Relaxed structures: In0.625Ga0.375As0.6875P0.3125/In0.625Al0.125Ga0.25As0.0625P0.9375 on In0.625Al0.375As(001)

Each layer is strained to the substrate's lattice, and an alloy is one quasirandom cell.

Bulk In0.625Ga0.375As0.6875P0.3125, strained in its (001) plane (11 As, 6 Ga, 10 In and 5 P atoms), relaxed in r2SCAN+rVV10:
32
Lattice="8.3835 0 0 0 8.3835 0 0 0 11.5722" pbc="T T T"
Ga 8.382 4.225 0.641
Ga 4.192 4.279 0.589
In 4.187 8.3 0.637
Ga 0.006 8.347 0.668
As 2.101 4.221 1.964
As 6.282 4.22 1.966
As 1.99 8.365 2.087
As 6.395 8.366 2.09
In 2.063 2.136 3.576
In 6.325 2.143 3.589
In 6.375 6.246 3.615
In 2.016 6.253 3.604
As 4.189 6.297 5.03
As 4.187 2.082 5.108
As 0.012 2.202 5.232
P 0.012 6.183 5.165
In 4.145 4.231 6.595
Ga 0.047 4.287 6.59
In 0.004 8.297 6.62
In 4.188 8.336 6.639
P 1.988 4.311 7.992
As 6.391 4.301 7.984
P 2.096 8.265 8.099
P 6.287 8.261 8.093
In 2.052 2.126 9.367
In 6.325 2.081 9.4
Ga 2.103 6.256 9.413
Ga 6.271 6.291 9.442
P 4.183 6.191 10.707
As 0.002 6.294 10.813
As 4.181 2.192 10.867
As 0.006 2.085 10.973

A superlattice of the two layers (3 Al, 20 As, 15 Ga, 30 In and 28 P atoms), relaxed in r2SCAN:
96
Lattice="8.3835 0 0 0 8.3835 0 0 0 33.9163" pbc="T T T"
Ga 8.34 0.027 0.592
Ga 4.215 4.167 0.641
Ga 8.358 4.163 0.572
In 4.232 0.018 0.734
As 2.07 4.149 1.922
As 1.947 0.028 2.029
As 6.313 4.174 1.977
As 6.442 0.009 2.13
In 2.002 6.249 3.497
In 2.033 2.122 3.588
In 6.354 2.144 3.632
In 6.387 6.23 3.585
As 4.171 6.295 4.958
As 4.179 2.077 5.088
P 0.032 6.177 5.118
As 0.02 2.195 5.263
In 4.143 4.24 6.552
Ga 0.058 4.299 6.563
In 0.01 8.274 6.596
In 4.187 8.321 6.601
As 6.396 4.305 7.94
P 1.99 4.311 7.953
P 2.098 8.261 8.067
P 6.289 8.257 8.058
In 2.044 2.128 9.329
In 6.339 2.084 9.365
Ga 2.101 6.249 9.364
Ga 6.279 6.287 9.402
P 4.18 6.177 10.627
As 4.18 2.205 10.807
As 0.011 6.29 10.779
As 0.015 2.086 10.964
Ga 4.188 4.294 12.102
In 4.167 8.287 12.091
Ga 0.005 4.238 12.205
Ga 0.024 8.331 12.225
As 6.254 4.247 13.492
As 2.132 4.258 13.514
As 6.344 8.342 13.549
As 2.042 8.331 13.62
In 6.237 2.112 15.019
In 2.154 2.133 15.052
In 6.294 6.283 15.142
In 2.099 6.26 15.219
As 8.374 2.115 16.498
P 8.356 6.282 16.61
As 4.21 2.088 16.695
As 4.235 6.296 16.777
In 8.359 0.004 18.032
In 8.31 4.201 18.043
Al 4.212 0.027 18.108
Ga 4.262 4.165 18.071
P 2.182 0.002 19.371
As 2.184 4.197 19.387
P 6.198 0.099 19.456
P 6.191 4.102 19.482
Ga 6.251 2.092 20.811
In 2.108 2.057 20.869
In 2.124 6.335 20.882
In 6.25 6.3 20.85
P 4.31 2.091 22.199
P 8.249 2.093 22.161
P 4.196 6.298 22.342
P 8.371 6.298 22.285
In 4.237 0.049 23.711
In 8.329 0.044 23.705
In 4.232 4.148 23.701
In 8.337 4.155 23.695
P 2.104 0.116 25.101
P 2.103 4.081 25.104
P 6.271 0.001 25.225
P 6.275 4.195 25.226
Ga 2.13 2.097 26.427
Ga 6.261 2.09 26.441
In 2.14 6.291 26.447
Al 6.26 6.297 26.455
P -0.001 2.081 27.594
P 8.273 6.308 27.696
P 4.203 2.087 27.759
P 4.32 6.298 27.864
In 8.303 4.156 29.036
Al 4.229 0.035 29.105
In 8.345 0.042 29.11
Ga 4.273 4.154 29.061
P 2.205 0.001 30.385
As 2.184 4.195 30.356
P 6.175 0.118 30.508
P 6.196 4.077 30.479
In 6.253 6.275 31.833
In 2.123 2.073 31.864
Ga 6.245 2.11 31.857
In 2.121 6.315 31.871
P 8.273 2.089 33.188
P 4.293 2.173 33.242
P 4.2 6.203 33.327
P 8.367 6.296 33.282
